Relaxed point defects in WB3 (R-3m)

Each is one defect in a periodic cell, named by the atoms that it adds and removes. Nearby atoms may have rearranged, and its site needn't be the most stable one. Unless it was free, the lattice is the bulk crystal's, which may come from another functional.

Ga in place of one W atom (B72GaW23), relaxed in r2SCAN:
96
Lattice="0 0 -9.3782 5.1966 9.0009 0 5.1966 -9.0009 0" pbc="T T T"
B 4.351 -7.515 -9.376
B 6.048 -7.515 -9.376
B 0.864 -1.476 -9.376
B 9.534 -1.476 -9.376
B 1.713 -0.006 -9.376
B 8.686 -0.006 -9.376
B 4.326 1.507 -9.376
B 6.072 1.507 -9.376
B 3.468 2.993 -9.376
B 6.93 2.993 -9.376
B 4.341 4.505 -9.376
B 6.057 4.505 -9.376
W 2.606 -4.496 -7.824
W 7.793 -4.496 -7.824
W 5.199 -2.999 -7.809
Ga 0.002 0.001 -7.79
W 5.199 -0.004 -7.824
W 2.631 1.519 -7.8
W 7.767 1.519 -7.8
W 5.199 5.967 -7.8
B 3.479 -5.999 -6.26
B 6.92 -5.999 -6.26
B 4.329 -4.506 -6.252
B 6.07 -4.506 -6.252
B 1.741 -2.989 -6.26
B 3.459 -2.999 -6.252
B 6.94 -2.999 -6.252
B 8.658 -2.989 -6.26
B 4.329 -1.491 -6.252
B 6.069 -1.491 -6.252
B 3.461 -0.009 -6.26
B 6.937 -0.008 -6.26
B 4.341 -7.508 -6.229
B 0.865 -1.488 -6.229
B 1.723 -0.001 -6.229
B 8.675 -0.001 -6.229
B 0.861 1.493 -6.229
B 4.343 1.502 -6.246
B 6.055 1.502 -6.246
B 3.473 3.01 -6.246
B 6.926 3.01 -6.246
B 4.328 4.493 -6.246
B 6.07 4.493 -6.246
B 4.337 7.513 -6.229
W 5.199 -5.972 -4.662
W 5.199 -2.999 -4.698
W 2.624 -1.512 -4.662
W 7.774 -1.512 -4.662
W 2.603 1.503 -4.706
W 7.795 1.503 -4.706
W 5.199 3.002 -4.679
W 5.199 5.999 -4.706
B 4.327 -4.49 -3.123
B 6.072 -4.49 -3.123
B 3.472 -3.009 -3.123
B 6.927 -3.009 -3.123
B 4.344 -1.498 -3.123
B 6.055 -1.498 -3.123
B 1.736 0.011 -3.135
B 3.477 0.009 -3.129
B 6.922 0.01 -3.129
B 8.663 0.011 -3.135
B 0.878 1.498 -3.135
B 4.329 1.496 -3.119
B 6.069 1.496 -3.119
B 9.521 1.498 -3.135
B 1.747 3.006 -3.129
B 3.461 3.001 -3.119
B 6.938 3.001 -3.119
B 8.652 3.006 -3.129
B 4.331 4.508 -3.119
B 6.068 4.508 -3.119
B 3.469 5.99 -3.129
B 6.929 5.99 -3.129
B 4.341 7.496 -3.135
B 6.058 7.496 -3.135
W 5.199 -6.003 -1.577
W 2.603 -4.497 -1.553
W 7.795 -4.497 -1.553
W 2.597 -1.497 -1.577
W 7.801 -1.497 -1.577
W 0.003 0.001 -1.638
W 5.199 -0.002 -1.553
W 5.199 3.002 -1.568
B 4.341 -4.505 -0.005
B 6.058 -4.505 -0.005
B 3.465 -2.989 -0.005
B 6.933 -2.989 -0.005
B 4.324 -1.502 -0.005
B 6.075 -1.502 -0.005
B 3.442 0.01 -0.001
B 6.956 0.01 -0.001
B 1.73 2.976 -0.001
B 8.669 2.976 -0.001
B 3.487 6.019 -0.001
B 6.912 6.019 -0.001

Ga in place of one B atom (B71GaW24), relaxed in r2SCAN:
96
Lattice="0 0 -9.3782 5.1966 9.0009 0 5.1966 -9.0009 0" pbc="T T T"
B 6.927 -5.984 -9.358
B 4.337 -4.501 -9.37
B 8.644 -3.006 -9.376
B 6.097 -1.512 -9.373
B 9.471 -1.52 -9.376
Ga 1.818 0.001 -9.377
B 8.639 0.001 -9.377
B 4.382 1.536 -9.36
B 3.475 2.996 -9.371
B 6.925 3.001 -9.376
B 6.052 4.485 -9.376
B 5.937 -7.341 -9.279
W 7.799 -4.49 -7.802
W 5.208 -2.996 -7.809
W 5.244 0.016 -7.79
W 10.316 0.003 -7.784
W 7.783 1.502 -7.8
W 7.789 4.506 -7.821
W 5.176 5.995 -7.812
W 2.643 1.59 -7.736
B 4.327 -4.503 -6.256
B 1.738 -2.989 -6.264
B 3.458 -2.992 -6.26
B 0.865 -1.484 -6.26
B 4.333 -1.485 -6.256
B 1.733 0.003 -6.268
B 4.339 -7.493 -6.24
B 6.055 -7.493 -6.245
B 3.47 -5.985 -6.249
B 6.927 -5.977 -6.224
B 6.069 -4.503 -6.247
B 6.942 -2.997 -6.247
B 8.653 -2.998 -6.241
B 6.075 -1.49 -6.243
B 9.518 -1.494 -6.244
B 3.478 0.004 -6.247
B 6.93 -0.004 -6.227
B 8.661 -0.005 -6.233
B 4.358 1.51 -6.225
B 6.063 1.507 -6.23
B 3.48 3.03 -6.212
B 6.928 3.019 -6.244
B 4.331 4.502 -6.237
B 6.07 4.5 -6.248
W 5.199 -6.001 -4.68
W 5.202 -3.003 -4.707
W 2.599 -1.496 -4.691
W 7.799 -1.508 -4.68
W 2.599 1.499 -4.685
W 7.799 1.511 -4.696
W 5.202 3.006 -4.669
W 5.199 6.004 -4.696
B 3.48 -3.027 -3.164
B 4.358 -1.507 -3.152
B 6.927 5.98 -3.152
B 4.331 -4.499 -3.14
B 6.07 -4.497 -3.128
B 6.928 -3.016 -3.133
B 6.063 -1.504 -3.146
B 1.732 0 -3.108
B 3.478 -0.001 -3.129
B 6.93 0.007 -3.149
B 8.661 0.008 -3.143
B 0.865 1.487 -3.116
B 4.333 1.488 -3.12
B 6.075 1.493 -3.133
B 9.518 1.497 -3.133
B 1.738 2.991 -3.113
B 3.458 2.995 -3.116
B 6.942 3 -3.129
B 8.653 3.001 -3.135
B 4.327 4.506 -3.121
B 6.069 4.505 -3.129
B 3.47 5.988 -3.127
B 4.339 7.496 -3.136
B 6.056 7.496 -3.131
W 5.176 -5.992 -1.565
W 2.603 -4.508 -1.575
W 7.789 -4.503 -1.556
W 2.643 -1.587 -1.64
W 7.783 -1.499 -1.576
W 5.244 -0.013 -1.587
W 10.317 -0.001 -1.592
W 5.208 2.999 -1.567
B 5.937 7.344 -0.097
B 6.052 -4.482 -0.001
B 3.475 -2.993 -0.006
B 6.925 -2.998 -0.001
B 4.382 -1.533 -0.016
B 3.692 0.001 0.001
B 6.942 0.001 0.001
B 6.097 1.515 -0.003
B 9.471 1.523 0
B 8.644 3.009 0
B 4.337 4.504 -0.006
B 6.927 5.987 -0.018

One W vacancy (B72W23), relaxed in r2SCAN:
95
Lattice="0 0 -9.3782 5.1966 9.0009 0 5.1966 -9.0009 0" pbc="T T T"
B 6.932 2.993 -9.377
B 4.361 -7.514 -9.316
B 6.038 -7.514 -9.317
B 0.87 -1.467 -9.317
B 9.529 -1.467 -9.317
B 1.708 -0.016 -9.317
B 8.691 -0.016 -9.316
W 2.609 -4.494 -7.829
W 7.789 -4.494 -7.829
W 5.199 -2.999 -7.814
W 5.199 -0.008 -7.829
W 2.627 1.517 -7.782
W 7.771 1.517 -7.782
W 5.199 5.972 -7.782
B 3.487 -6.011 -6.265
B 6.912 -6.011 -6.265
B 4.328 -4.508 -6.253
B 6.07 -4.508 -6.253
B 1.735 -2.976 -6.265
B 3.457 -2.999 -6.253
B 6.941 -2.999 -6.253
B 8.664 -2.976 -6.265
B 4.328 -1.49 -6.253
B 6.071 -1.49 -6.253
B 1.701 0.007 -6.284
B 3.447 -0.01 -6.265
B 6.951 -0.01 -6.265
B 8.697 0.008 -6.285
B 0.857 1.469 -6.285
B 9.541 1.469 -6.285
B 4.355 7.528 -6.285
B 6.043 7.528 -6.284
B 4.345 1.499 -6.246
B 6.054 1.499 -6.246
B 3.471 3.013 -6.246
B 6.928 3.013 -6.246
B 4.325 4.493 -6.246
B 6.073 4.493 -6.246
W 5.199 -5.997 -4.676
W 5.199 -2.999 -4.705
W 2.603 -1.5 -4.675
W 7.796 -1.5 -4.676
W 2.604 1.504 -4.707
W 7.794 1.504 -4.707
W 5.199 3.002 -4.683
W 5.199 5.998 -4.707
B 4.329 -4.495 -3.13
B 6.07 -4.495 -3.13
B 3.468 -3.004 -3.13
B 6.931 -3.005 -3.13
B 4.339 -1.497 -3.13
B 6.06 -1.497 -3.13
B 1.729 0.012 -3.123
B 3.473 0.01 -3.124
B 6.926 0.01 -3.125
B 8.67 0.012 -3.123
B 0.875 1.491 -3.123
B 4.328 1.496 -3.122
B 6.07 1.496 -3.122
B 9.524 1.491 -3.123
B 1.745 3.002 -3.124
B 3.46 3 -3.122
B 6.938 3 -3.123
B 8.653 3.002 -3.125
B 4.331 4.509 -3.122
B 6.067 4.509 -3.122
B 3.472 5.993 -3.125
B 6.927 5.993 -3.124
B 4.346 7.502 -3.123
B 6.053 7.502 -3.123
W 5.199 -6.004 -1.572
W 2.601 -4.499 -1.56
W 2.596 -1.496 -1.572
W 7.802 -1.496 -1.572
W 0.003 0.001 -1.556
W 5.199 0.002 -1.56
W 5.199 3.002 -1.578
W 2.601 4.502 -1.56
B 4.339 -4.506 -0.01
B 6.059 -4.506 -0.01
B 3.464 -2.99 -0.01
B 6.934 -2.99 -0.011
B 4.324 -1.501 -0.01
B 6.074 -1.501 -0.01
B 3.437 0.008 -0.003
B 6.962 0.007 -0.003
B 4.325 1.505 0.001
B 6.074 1.505 0.001
B 1.725 2.972 -0.003
B 3.466 2.993 0.001
B 8.674 2.972 -0.003
B 4.34 4.507 0.001
B 6.058 4.507 0.001
B 3.488 6.025 -0.003
B 6.911 6.026 -0.003
